Relaxed structures from a DFT study of a Si dangling bond (backed by two Ge and one Si) near the interface of HfO2/SiO2 on Si0.75Ge0.25(001) strained to Si

They can include metastable forms and reference structures, such as a clean host or a free molecule. Learned potentials proposed many of the starting structures, and made any amorphous part.

A periodic cell (Ge22H3Hf33O130Si100, charge -1), relaxed in r2SCAN:
288
Lattice="10.8885 0 0 0 10.8885 0 1.0626 -0.3853 38.1647" pbc="T T T"
O 2.841 2.76 0.072
Si 9.196 3.647 0.145
O 8.303 8.143 0.128
Si 4.046 3.856 0.241
Si 9.463 9.284 0.222
Si 1.578 1.76 0.347
Si 1.992 7.066 0.315
Si 4.065 9.394 0.298
Si 7.219 6.967 0.427
Si 7.576 1.896 0.481
Si 0.23 8.141 1.512
Ge 2.819 0.066 1.554
Si 8.502 0.083 1.624
Si 5.692 2.776 1.603
Si 3.057 5.502 1.648
Ge 5.588 8.178 1.637
Ge 10.857 2.81 1.667
Ge 8.344 5.31 1.656
Si 4.295 1.391 2.932
Si 9.776 6.764 2.933
Ge 1.51 4.188 2.957
Si 1.51 9.527 2.975
Ge 7.017 9.63 2.958
Si 9.776 1.32 3.141
Si 6.921 4.114 3.107
Si 4.325 6.809 3.113
Ge 2.906 2.74 4.335
Ge 8.389 8.154 4.326
Si 5.606 0.05 4.366
Si 8.339 2.722 4.397
Si 0.188 5.505 4.414
Si 2.9 8.202 4.37
Si 0.241 -0.033 4.457
Si 5.644 5.472 4.505
Si 6.974 1.379 5.737
Si 1.55 6.849 5.744
Si 1.576 1.371 5.794
Si 4.239 4.108 5.767
Si 9.721 4.098 5.764
Si 7.028 6.835 5.814
Si 9.728 9.519 5.755
Si 4.278 9.555 5.761
Ge 8.345 0.005 7.122
Ge 5.597 2.721 7.127
Si 11.083 2.736 7.149
Si 2.955 0.048 7.158
Ge 2.891 5.481 7.152
Si 8.398 5.475 7.16
Ge 11.054 8.148 7.157
Si 5.647 8.199 7.159
Si 9.723 1.372 8.516
Si 1.528 4.107 8.542
Ge 6.984 4.123 8.528
Si 4.302 6.822 8.536
Ge 1.556 9.568 8.53
Si 4.283 1.375 8.578
Si 9.711 6.8 8.592
Si 6.997 9.541 8.555
Si 5.678 0.031 9.93
Si 11.024 0.004 9.903
Ge 8.343 2.702 9.941
Si 2.935 2.796 9.895
Si 11.081 5.449 9.946
Si 5.619 5.471 9.937
Ge 2.947 8.177 9.949
Si 8.348 8.187 9.938
Si 1.54 1.397 11.129
Si 9.687 4.113 11.282
Si 1.548 6.807 11.325
Si 6.971 6.831 11.284
Si 9.684 9.546 11.349
Si 4.358 9.563 11.284
Si 6.989 1.346 11.395
Si 4.296 4.116 11.354
Ge 2.942 0.107 12.509
Ge 11.043 2.659 12.546
Si 2.963 5.534 12.704
Ge 8.318 5.475 12.693
Ge 5.667 8.19 12.748
Si 11.082 8.181 12.681
Si 8.324 -0.023 12.798
Si 5.646 2.732 12.762
Ge 1.55 4.071 13.891
Si 1.631 9.595 13.881
Si 4.272 1.331 14.078
Si 9.755 1.319 14.071
Si 9.729 6.848 14.08
Si 6.97 4.101 14.165
Si 4.223 6.909 14.191
Ge 7.022 9.522 14.351
Si 2.627 2.5 15.238
Si 10.902 5.21 15.237
Si 0.532 0.176 15.306
Si 8.697 2.967 15.328
Si 3.244 8.769 15.358
Si 5.04 10.417 15.403
Si 5.828 5.756 15.454
Si 8.24 7.831 15.631
O 1.556 1.374 15.757
O 9.801 4.101 15.814
O 7.05 6.748 15.903
H 0.777 5.819 16.347
O 3.058 3.294 16.591
O 8.163 2.195 16.672
O 11.174 10.248 16.719
H 5.274 -0.041 16.813
O 2.462 8.652 16.836
O 5.11 5.403 16.881
O 8.887 8.068 17.133
Si 1.262 9.364 17.687
Si 2.587 3.375 18.133
O 6.465 3.544 18.074
Si 7.852 2.712 18.171
O 1.062 3.97 18.249
O 10.025 5.906 18.183
Si 5.306 4.651 18.287
Si 9.776 7.497 18.371
O 11.208 8.251 18.392
O 9.22 3.462 18.669
O 2.675 1.901 18.768
O 3.818 4.217 18.806
Si 10.496 4.484 18.822
O 1.946 10.264 18.851
O 7.451 1.494 19.133
O 5.939 5.577 19.461
Si 2.054 0.752 19.7
O 8.996 7.741 19.805
O 11.441 1.272 20.068
O 6.656 10.071 20.158
Si 7.522 0.547 20.427
O 10.722 4.724 20.396
O 9.115 0.252 20.624
Si 6.381 5.187 20.973
O 2.914 0.563 21.052
Si 10.379 1.029 21.236
O 7.825 4.527 21.245
Si 9.19 7.989 21.399
Hf 5.992 8.797 21.488
O 5.277 4.156 21.605
O 6.38 6.659 21.68
O 7.059 1.216 21.816
O 3.243 5.753 21.835
O 10.362 8.948 21.762
Hf 9.711 4.46 22.004
O 4.139 8.225 22.045
O 10.022 2.414 22.079
O 9.314 6.577 22.249
O 7.852 8.571 22.229
O 2.848 3.135 22.338
O 1.542 7.691 22.326
Si 3.882 4.361 22.363
O 11.033 0.275 22.516
Si 3.007 7.181 22.542
O 5.383 10.274 22.75
Hf 3.141 1.027 22.962
O 11.286 4.809 23.319
Hf 0.685 9.228 23.303
Hf 7.577 6.634 23.507
O 2.577 9.947 23.462
Hf 6.571 0.847 23.708
O 4.896 1.954 23.756
O 1.583 1.807 23.905
O 3.833 4.598 24.02
O 6.465 5.006 23.986
Hf 10.428 1.532 24.14
O 8.854 4.86 24.123
O 8.402 1.975 24.177
O 3.343 7.205 24.216
O 5.874 7.614 24.209
Hf 1.84 3.822 24.349
Hf 4.431 9.192 24.304
O 11.456 7.82 24.835
Hf 10.423 6.025 24.912
O 10.629 10.592 24.909
O 8.726 7.447 24.961
O 6.215 10.144 25.064
O 3.71 0.329 25.226
Hf 7.494 3.602 25.185
Hf 5.035 5.918 25.156
O 10.995 3.068 25.432
O 1.376 5.474 25.639
O 6.575 1.667 25.716
Hf 4.536 2.189 25.898
O 2.712 3.002 26.069
O 5.58 4.005 26.093
Hf 2.152 7.309 26.187
O 3.711 8.766 26.204
O 6.697 6.262 26.491
O 3.755 6.017 26.676
O 8.594 9.763 26.697
O 9.786 5.988 26.784
Hf 6.808 -0.251 26.934
O 1.449 0.767 27.014
Hf 8.294 7.58 26.961
O 1.275 9.111 27.041
Hf 10.513 10.412 26.969
O 7.991 3.751 27.073
Hf 3.011 10.465 27.082
O 9.917 1.445 27.202
Hf 0.934 2.705 27.338
O 4.689 0.874 27.519
O 6.485 8.807 27.725
Hf 6.508 4.907 28.066
O 1.948 6.9 28.243
O 9.966 7.939 28.193
O 7.262 1.129 28.36
O 10.384 3.908 28.371
O 2.239 3.782 28.487
Hf 8.873 2.487 28.556
O 4.906 3.658 28.614
Hf 3.376 5.461 28.668
O 8.016 6.17 28.719
Hf 9.948 5.843 28.935
O 5.222 6.378 29.015
O 2.762 9.722 29.041
O 10.613 10.327 29.044
Hf 0.827 8.503 29.156
Hf 5.598 1.877 29.385
O 0.917 1.859 29.507
O 7.301 3.468 29.574
Hf 5.758 8.32 29.562
O 5.412 10.484 29.83
O 3.723 1.505 30.053
O 11.067 6.923 30.278
O 9.278 1.873 30.44
Hf 2.345 2.961 30.376
O 2.901 5.099 30.547
O 7.377 8.199 30.532
Hf 3.609 10.362 30.694
Hf 10.893 0.481 30.763
O 9.536 4.66 30.909
O 4.391 8.464 31.046
O 0.898 9.35 31.059
O 5.839 2.51 31.401
Hf 7.929 3.241 31.582
O 1.94 0.85 31.756
O 1.043 3.678 31.821
Si 10.563 4.489 32.142
Si 7.701 8.389 32.106
O 3.489 3.369 32.237
O 7.056 4.924 32.234
Hf 11.153 7.859 32.327
O 9.868 0.085 32.444
O 2.382 7.203 32.42
O 9.16 7.818 32.361
O 7.458 9.935 32.479
Hf 2.502 5.174 32.638
Si 4.823 2.594 32.683
O 7.784 1.681 32.769
O 11.229 5.805 32.79
O 6.48 7.581 32.908
O 3.197 9.828 32.852
O 4.255 1.099 33.02
Si 8.395 0.234 33.098
O 4.705 5.934 33.099
Hf 4.038 7.941 33.134
Si 2.738 0.468 33.153
O 9.737 3.579 33.231
Si 6.356 5.928 33.256
O 5.43 3.307 34.013
O 11.174 8.725 34.099
O 1.911 0.769 34.462
O 2.429 5.189 34.587
O 8.24 0.057 34.715
O 7.159 5.842 34.665
Si 9.957 3.428 34.931
O 3.396 7.599 34.976
O 11.493 2.864 35.196
O 8.715 2.513 35.363
O 9.615 4.931 35.397
O 9.233 7.476 35.392
O 3.464 2.541 35.464
Si 5.092 2.783 35.547
Si 10.732 8.138 35.537
Si 1.936 1.947 35.599
Si 8.466 6.065 35.629
Si 2.417 6.438 35.617
Si 7.776 1.233 35.735
O 6.156 1.537 35.664
O 11.797 6.968 35.867
O 5.433 3.78 36.788
O 10.804 9.207 36.78
O 1.885 1.214 37.035
O 2.83 5.87 37.078
O 7.846 5.998 37.12
O 8.113 0.797 37.233
H 5.776 9.581 37.252
O 4.011 7.913 37.98

A periodic cell (Ge22H3Hf33O130Si100, charge +1), relaxed in r2SCAN:
288
Lattice="10.8885 0 0 0 10.8885 0 1.0626 -0.3853 38.1647" pbc="T T T"
O 2.815 2.786 0.118
O 8.29 8.181 0.126
Si 4.03 3.878 0.217
Si 9.478 9.291 0.179
Si 1.59 1.744 0.339
Si 1.998 7.075 0.278
Si 4.054 9.423 0.267
Si 7.158 7.053 0.377
Si 7.432 1.742 0.498
Si 9.033 3.536 0.599
Si 0.247 8.158 1.487
Si 8.526 0.048 1.645
Ge 2.821 0.068 1.563
Si 5.639 2.761 1.594
Si 3.074 5.531 1.628
Ge 5.568 8.228 1.64
Ge 8.313 5.486 1.681
Ge 10.926 2.791 1.762
Si 4.295 1.367 2.953
Ge 1.572 4.227 2.982
Si 9.835 6.807 2.957
Si 1.54 9.505 2.971
Ge 7.035 9.617 2.974
Si 6.979 4.048 3.063
Si 4.357 6.803 3.098
Si 9.783 1.273 3.179
Si 5.63 0.042 4.382
Ge 2.934 2.739 4.352
Si 8.378 2.704 4.424
Si 0.213 5.508 4.432
Si 2.938 8.187 4.372
Ge 8.414 8.161 4.354
Si 5.702 5.468 4.471
Si 0.285 10.829 4.47
Si 4.298 4.105 5.75
Si 1.6 1.368 5.801
Si 6.993 1.37 5.752
Si 9.749 4.097 5.777
Si 7.06 6.82 5.815
Si 1.584 6.851 5.752
Si 4.301 9.546 5.767
Si 9.758 9.514 5.777
Ge 8.373 0.004 7.138
Ge 5.623 2.719 7.144
Ge 2.94 5.483 7.148
Si 2.98 0.043 7.163
Si 0.223 2.73 7.158
Si 8.425 5.468 7.173
Ge 11.081 8.143 7.175
Si 5.669 8.188 7.162
Si 9.753 1.369 8.526
Si 1.572 4.099 8.535
Ge 7.012 4.118 8.539
Si 4.335 6.816 8.544
Ge 1.585 9.566 8.538
Si 4.308 1.366 8.584
Si 9.739 6.792 8.601
Si 7.027 9.526 8.555
Si 5.705 0.021 9.93
Si 11.051 -0.003 9.915
Si 2.964 2.787 9.902
Si 11.118 5.44 9.944
Si 8.377 8.177 9.946
Ge 8.371 2.694 9.954
Si 5.647 5.464 9.952
Ge 2.973 8.172 9.958
Si 1.567 1.391 11.133
Si 9.719 4.109 11.282
Si 1.574 6.799 11.326
Si 7 6.825 11.293
Si 4.388 9.555 11.287
Si 7.013 1.334 11.397
Si 4.322 4.107 11.361
Si 9.708 9.537 11.355
Ge 2.97 0.1 12.517
Ge 11.066 2.649 12.554
Si 2.987 5.526 12.708
Ge 8.348 5.466 12.704
Si 11.107 8.17 12.685
Si 8.345 -0.034 12.803
Si 5.673 2.723 12.767
Ge 5.693 8.184 12.758
Ge 1.568 4.069 13.888
Si 1.655 9.586 13.876
Si 4.296 1.326 14.083
Si 9.774 1.309 14.069
Si 9.754 6.843 14.086
Si 6.993 4.093 14.168
Si 4.241 6.906 14.19
Ge 7.041 9.517 14.358
Si 2.643 2.497 15.241
Si 10.927 5.204 15.248
Si 0.549 0.162 15.306
Si 8.717 2.955 15.336
Si 3.26 8.762 15.366
Si 5.06 10.413 15.413
Si 5.84 5.749 15.46
Si 8.26 7.825 15.639
O 1.573 1.364 15.735
O 9.825 4.089 15.798
O 7.069 6.74 15.88
H 0.811 5.813 16.35
O 3.06 3.301 16.582
O 8.182 2.175 16.665
O 11.188 10.227 16.703
H 5.305 -0.043 16.818
O 2.471 8.637 16.827
O 5.109 5.41 16.873
O 8.901 8.066 17.129
Si 1.272 9.35 17.691
O 6.478 3.55 18.016
Si 2.59 3.371 18.133
Si 7.855 2.707 18.166
O 1.066 3.967 18.236
O 10.031 5.895 18.155
Si 5.315 4.644 18.279
Si 9.785 7.483 18.375
O 11.218 8.235 18.383
O 9.225 3.456 18.65
O 2.679 1.888 18.741
O 3.829 4.207 18.793
Si 10.499 4.479 18.818
O 1.957 10.258 18.836
O 7.428 1.501 19.125
O 5.952 5.562 19.448
Si 2.059 0.748 19.69
O 8.998 7.723 19.795
O 11.445 1.268 20.047
O 6.655 10.065 20.137
Si 7.519 0.54 20.413
O 10.72 4.729 20.386
O 9.117 0.255 20.587
O 2.921 0.56 21.036
Si 6.379 5.179 20.968
Si 10.378 1.026 21.213
O 7.823 4.52 21.236
Si 9.186 7.983 21.392
Hf 5.987 8.795 21.473
O 5.273 4.148 21.592
O 6.373 6.653 21.668
O 10.357 8.948 21.74
O 7.065 1.205 21.804
O 3.241 5.746 21.822
Hf 9.705 4.455 21.996
O 4.137 8.22 22.042
O 10.019 2.41 22.056
O 9.311 6.573 22.244
O 7.845 8.565 22.215
O 2.841 3.13 22.323
O 1.538 7.687 22.307
Si 3.878 4.354 22.351
O 11.03 0.272 22.494
Si 3.001 7.173 22.529
O 5.38 10.269 22.734
Hf 3.134 1.025 22.95
O 11.28 4.807 23.307
Hf 0.681 9.223 23.282
O 2.571 9.945 23.447
Hf 7.567 6.629 23.496
Hf 6.565 0.842 23.693
O 4.889 1.949 23.741
O 1.576 1.806 23.893
O 3.828 4.588 24.01
O 6.457 5 23.982
Hf 10.421 1.531 24.115
O 8.847 4.853 24.109
O 8.395 1.974 24.164
O 3.332 7.195 24.205
O 5.866 7.605 24.201
Hf 1.833 3.82 24.334
Hf 4.424 9.183 24.283
O 11.447 7.817 24.817
Hf 10.415 6.021 24.895
O 10.622 10.593 24.891
O 8.714 7.44 24.952
O 6.204 10.138 25.049
Hf 5.024 5.914 25.145
O 3.699 0.33 25.213
Hf 7.489 3.596 25.174
O 10.983 3.065 25.418
O 1.364 5.469 25.629
O 6.566 1.662 25.704
Hf 4.526 2.192 25.876
O 2.7 3.002 26.06
O 5.572 4.002 26.094
Hf 2.14 7.308 26.166
O 3.699 8.763 26.185
O 6.681 6.264 26.49
O 3.743 6.014 26.669
O 8.588 9.755 26.68
O 9.773 5.981 26.771
Hf 6.805 -0.257 26.911
Hf 8.28 7.575 26.944
Hf 10.506 10.41 26.942
O 1.437 0.767 27.013
O 1.263 9.11 27.024
O 7.976 3.746 27.069
Hf 3.004 10.466 27.057
O 9.905 1.442 27.188
Hf 0.919 2.706 27.313
O 4.669 0.885 27.511
O 6.476 8.809 27.72
Hf 6.489 4.906 28.055
O 1.92 6.888 28.227
O 9.957 7.929 28.179
O 7.242 1.119 28.35
O 10.366 3.9 28.373
Hf 8.853 2.479 28.531
O 2.219 3.778 28.48
O 4.883 3.663 28.623
Hf 3.36 5.459 28.648
O 8.008 6.153 28.718
Hf 9.94 5.844 28.905
O 5.2 6.384 29.012
O 2.759 9.701 29.018
O 10.601 10.319 29.029
Hf 0.819 8.499 29.129
Hf 5.571 1.861 29.36
O 0.898 1.86 29.513
Hf 5.739 8.326 29.547
O 7.277 3.454 29.563
O 5.375 10.479 29.82
O 3.7 1.498 30.058
O 11.045 6.929 30.277
O 9.247 1.856 30.429
Hf 2.331 2.962 30.362
O 2.867 5.109 30.537
O 7.357 8.202 30.525
Hf 10.875 0.478 30.734
Hf 3.567 10.353 30.677
O 9.523 4.625 30.953
O 0.922 9.352 31.037
O 4.385 8.472 31.063
O 5.841 2.462 31.404
Hf 7.907 3.232 31.539
O 1.924 0.85 31.759
O 1.049 3.672 31.846
Si 7.692 8.408 32.09
O 3.504 3.384 32.217
Si 10.57 4.483 32.166
O 7.04 4.912 32.219
Hf 11.147 7.858 32.282
O 9.871 0.077 32.437
O 2.38 7.208 32.421
O 9.155 7.852 32.36
O 7.442 9.958 32.463
Hf 2.509 5.181 32.61
Si 4.817 2.585 32.67
O 7.819 1.718 32.813
O 11.226 5.813 32.794
O 6.49 7.587 32.916
O 3.177 9.836 32.882
Si 8.399 0.243 33.074
O 4.227 1.117 33.069
O 4.708 5.942 33.103
Hf 4.035 7.954 33.117
Si 2.713 0.477 33.152
Si 6.358 5.933 33.233
O 9.787 3.591 33.311
O 5.422 3.3 34.011
O 11.195 8.707 34.084
O 1.869 0.821 34.455
O 2.421 5.165 34.582
O 7.19 5.813 34.639
O 8.25 0.046 34.701
Si 9.967 3.431 34.959
O 3.4 7.591 34.983
O 11.478 2.893 35.39
O 9.253 7.452 35.398
O 3.473 2.522 35.523
O 8.778 2.482 35.477
Si 5.099 2.777 35.53
Si 10.754 8.12 35.506
Si 1.939 1.948 35.62
O 9.607 4.889 35.55
Si 8.463 6.057 35.622
Si 2.425 6.424 35.589
Si 7.79 1.21 35.714
O 6.179 1.548 35.689
O 11.809 6.958 35.895
O 5.431 3.778 36.786
O 10.815 9.207 36.756
O 1.877 1.196 37.063
O 2.84 5.855 37.068
O 7.789 6.045 37.108
O 8.108 0.705 37.218
H 5.778 9.612 37.233
O 4.018 7.926 37.965

A periodic cell (Ge22H3Hf33O130Si100, net moment 1 μB), relaxed in r2SCAN:
288
Lattice="10.8885 0 0 0 10.8885 0 1.0626 -0.3853 38.1647" pbc="T T T"
O 2.849 2.763 0.085
O 8.305 8.145 0.131
Si 4.049 3.866 0.229
Si 9.475 9.275 0.204
Si 1.611 1.736 0.339
Si 2.001 7.064 0.299
Si 4.072 9.394 0.286
Si 9.111 3.547 0.449
Si 7.189 7.002 0.41
Si 7.483 1.785 0.495
Si 0.246 8.144 1.5
Si 8.515 0.049 1.639
Ge 2.834 0.055 1.557
Si 5.671 2.775 1.611
Si 3.072 5.512 1.641
Ge 5.583 8.194 1.647
Ge 0.061 2.775 1.726
Ge 8.315 5.392 1.696
Si 4.294 1.379 2.947
Ge 1.55 4.216 2.986
Si 9.809 6.789 2.952
Si 1.519 9.523 2.975
Ge 7.021 9.621 2.979
Si 6.927 4.093 3.116
Si 4.333 6.811 3.116
Si 9.768 1.309 3.158
Ge 8.401 8.157 4.345
Si 5.615 0.049 4.38
Ge 2.923 2.74 4.354
Si 8.349 2.722 4.418
Si 0.199 5.511 4.43
Si 2.909 8.203 4.375
Si 0.256 -0.035 4.462
Si 5.657 5.475 4.506
Si 1.584 1.372 5.803
Si 6.979 1.378 5.752
Si 4.258 4.11 5.777
Si 9.733 4.101 5.777
Si 7.04 6.832 5.823
Si 1.562 6.856 5.756
Si 9.739 9.525 5.768
Si 4.284 9.553 5.771
Ge 8.355 0.008 7.134
Ge 5.609 2.724 7.142
Si 2.963 0.048 7.166
Si 0.206 2.737 7.159
Ge 2.906 5.485 7.159
Si 8.408 5.476 7.171
Si 5.655 8.198 7.166
Ge 11.066 8.155 7.169
Si 9.734 1.374 8.527
Si 1.542 4.109 8.547
Ge 6.995 4.125 8.541
Si 4.313 6.824 8.546
Ge 1.566 9.572 8.543
Si 4.291 1.376 8.586
Si 9.721 6.805 8.599
Si 7.006 9.54 8.561
Si 5.687 0.032 9.934
Si 11.033 0.006 9.913
Ge 8.353 2.703 9.95
Si 2.945 2.797 9.902
Si 5.628 5.473 9.947
Si 11.092 5.451 9.949
Si 8.357 8.188 9.945
Ge 2.958 8.178 9.957
Si 1.549 1.4 11.136
Si 9.697 4.117 11.287
Si 1.557 6.809 11.33
Si 6.98 6.833 11.292
Si 4.368 9.566 11.291
Si 6.996 1.346 11.399
Si 4.304 4.117 11.361
Si 9.691 9.547 11.356
Ge 2.953 0.109 12.513
Ge 11.051 2.662 12.551
Si 2.97 5.535 12.709
Ge 8.328 5.477 12.699
Si 11.09 8.181 12.686
Si 8.33 -0.022 12.803
Si 5.655 2.733 12.766
Ge 5.676 8.192 12.754
Ge 1.556 4.074 13.893
Si 1.639 9.597 13.881
Si 4.28 1.333 14.083
Si 9.761 1.321 14.072
Si 9.737 6.85 14.085
Si 6.977 4.103 14.168
Si 4.229 6.912 14.193
Ge 7.027 9.525 14.357
Si 2.633 2.502 15.24
Si 10.911 5.212 15.242
Si 0.537 0.175 15.306
Si 8.703 2.968 15.331
Si 3.249 8.77 15.362
Si 5.046 10.419 15.409
Si 5.831 5.757 15.457
Si 8.245 7.833 15.635
O 1.562 1.374 15.751
O 9.808 4.101 15.81
O 7.055 6.75 15.895
H 0.789 5.821 16.349
O 3.058 3.301 16.589
O 8.166 2.192 16.669
O 11.176 10.243 16.712
H 5.284 -0.037 16.817
O 2.462 8.648 16.832
O 5.107 5.408 16.878
O 8.889 8.072 17.133
Si 1.262 9.361 17.687
Si 2.585 3.377 18.133
O 6.466 3.549 18.056
Si 7.85 2.713 18.169
O 1.06 3.972 18.244
O 10.024 5.905 18.172
Si 5.306 4.651 18.284
Si 9.777 7.495 18.372
O 11.208 8.248 18.39
O 9.218 3.462 18.663
O 2.674 1.9 18.757
O 3.819 4.218 18.802
Si 10.494 4.484 18.819
O 1.948 10.264 18.844
O 7.441 1.497 19.128
O 5.939 5.575 19.457
Si 2.052 0.754 19.693
O 8.994 7.736 19.802
O 11.439 1.274 20.058
O 6.653 10.07 20.149
Si 7.518 0.546 20.42
O 10.718 4.729 20.392
O 9.113 0.254 20.612
O 2.912 0.564 21.044
Si 6.375 5.185 20.971
Si 10.376 1.029 21.225
O 7.82 4.527 21.244
Si 9.184 7.987 21.397
Hf 5.986 8.796 21.479
O 5.272 4.153 21.601
O 6.372 6.657 21.677
O 7.057 1.213 21.81
O 3.238 5.752 21.831
O 10.354 8.95 21.757
Hf 9.705 4.46 21.998
O 10.017 2.413 22.07
O 4.136 8.225 22.052
O 9.309 6.576 22.249
O 7.843 8.568 22.224
O 2.839 3.135 22.332
O 1.536 7.691 22.319
Si 3.876 4.359 22.358
O 11.032 0.276 22.505
Si 3 7.179 22.538
O 5.38 10.272 22.742
Hf 3.132 1.028 22.954
O 11.279 4.81 23.315
Hf 0.68 9.228 23.294
Hf 7.568 6.631 23.502
O 2.571 9.949 23.457
Hf 6.564 0.846 23.699
O 4.888 1.951 23.749
O 1.577 1.809 23.902
O 3.827 4.593 24.016
O 6.457 5.002 23.987
Hf 10.421 1.534 24.126
O 8.846 4.858 24.119
O 8.395 1.975 24.172
O 3.332 7.2 24.213
O 5.866 7.609 24.21
Hf 1.832 3.823 24.341
Hf 4.425 9.188 24.293
O 11.447 7.821 24.828
Hf 10.415 6.025 24.903
O 10.622 10.595 24.901
O 8.715 7.444 24.958
O 6.207 10.141 25.056
O 3.702 0.329 25.224
Hf 7.488 3.599 25.18
Hf 5.025 5.916 25.152
O 10.985 3.068 25.426
O 1.365 5.473 25.635
O 6.566 1.665 25.711
Hf 4.527 2.191 25.886
O 2.702 3.004 26.066
O 5.572 4.004 26.097
Hf 2.142 7.31 26.177
O 3.701 8.765 26.196
O 6.685 6.265 26.494
O 3.744 6.015 26.675
O 8.589 9.76 26.69
O 9.775 5.986 26.779
Hf 6.805 -0.253 26.921
O 1.441 0.768 27.018
Hf 8.283 7.578 26.953
O 1.266 9.112 27.035
Hf 10.507 10.412 26.956
O 7.98 3.749 27.073
Hf 3.006 10.466 27.07
O 9.908 1.444 27.197
Hf 0.923 2.707 27.325
O 4.675 0.883 27.517
O 6.477 8.811 27.725
Hf 6.495 4.908 28.062
O 1.929 6.894 28.236
O 9.958 7.934 28.189
O 7.249 1.124 28.356
O 10.372 3.905 28.375
Hf 8.86 2.484 28.543
O 2.225 3.78 28.485
O 4.89 3.663 28.624
Hf 3.364 5.461 28.658
O 8.009 6.161 28.721
Hf 9.941 5.845 28.92
O 5.206 6.383 29.016
O 2.759 9.71 29.031
O 10.604 10.323 29.039
Hf 0.82 8.502 29.143
Hf 5.579 1.868 29.371
O 0.902 1.862 29.514
O 7.285 3.461 29.57
Hf 5.743 8.325 29.556
O 5.388 10.483 29.827
O 3.707 1.503 30.058
O 11.053 6.927 30.281
O 9.257 1.865 30.437
Hf 2.334 2.963 30.37
O 2.876 5.107 30.543
O 7.36 8.197 30.531
Hf 10.88 0.48 30.748
Hf 3.583 10.358 30.688
O 9.527 4.642 30.935
O 0.91 9.353 31.049
O 4.387 8.471 31.062
O 5.839 2.483 31.404
Hf 7.912 3.237 31.557
O 1.929 0.851 31.759
O 1.044 3.675 31.84
Si 7.694 8.401 32.099
O 3.497 3.38 32.225
Si 10.566 4.489 32.156
O 7.047 4.92 32.226
Hf 11.149 7.861 32.305
O 9.868 0.083 32.443
O 2.38 7.208 32.424
O 9.157 7.842 32.361
O 7.446 9.951 32.466
Hf 2.505 5.18 32.624
Si 4.818 2.591 32.677
O 7.804 1.706 32.8
O 11.224 5.811 32.796
O 6.488 7.586 32.922
O 3.183 9.835 32.874
O 4.237 1.112 33.049
Si 8.394 0.24 33.085
O 4.708 5.941 33.103
Hf 4.035 7.951 33.13
Si 2.722 0.476 33.154
Si 6.358 5.931 33.247
O 9.762 3.589 33.279
O 5.424 3.309 34.011
O 11.183 8.713 34.096
O 1.882 0.808 34.456
O 2.425 5.175 34.586
O 8.24 0.047 34.707
O 7.18 5.817 34.653
Si 9.96 3.425 34.941
O 3.397 7.593 34.983
O 11.48 2.884 35.325
O 8.762 2.483 35.439
O 9.245 7.452 35.395
O 3.468 2.537 35.496
Si 5.096 2.786 35.538
O 9.609 4.893 35.508
Si 10.743 8.123 35.524
Si 1.94 1.95 35.616
Si 8.462 6.053 35.635
Si 2.422 6.427 35.606
Si 7.778 1.215 35.724
O 6.167 1.546 35.67
O 11.803 6.957 35.884
O 5.44 3.783 36.786
O 10.805 9.2 36.771
O 1.886 1.205 37.053
O 2.834 5.856 37.075
O 7.812 6.019 37.121
O 8.089 0.736 37.226
H 5.789 9.582 37.245
O 4.022 7.91 37.972
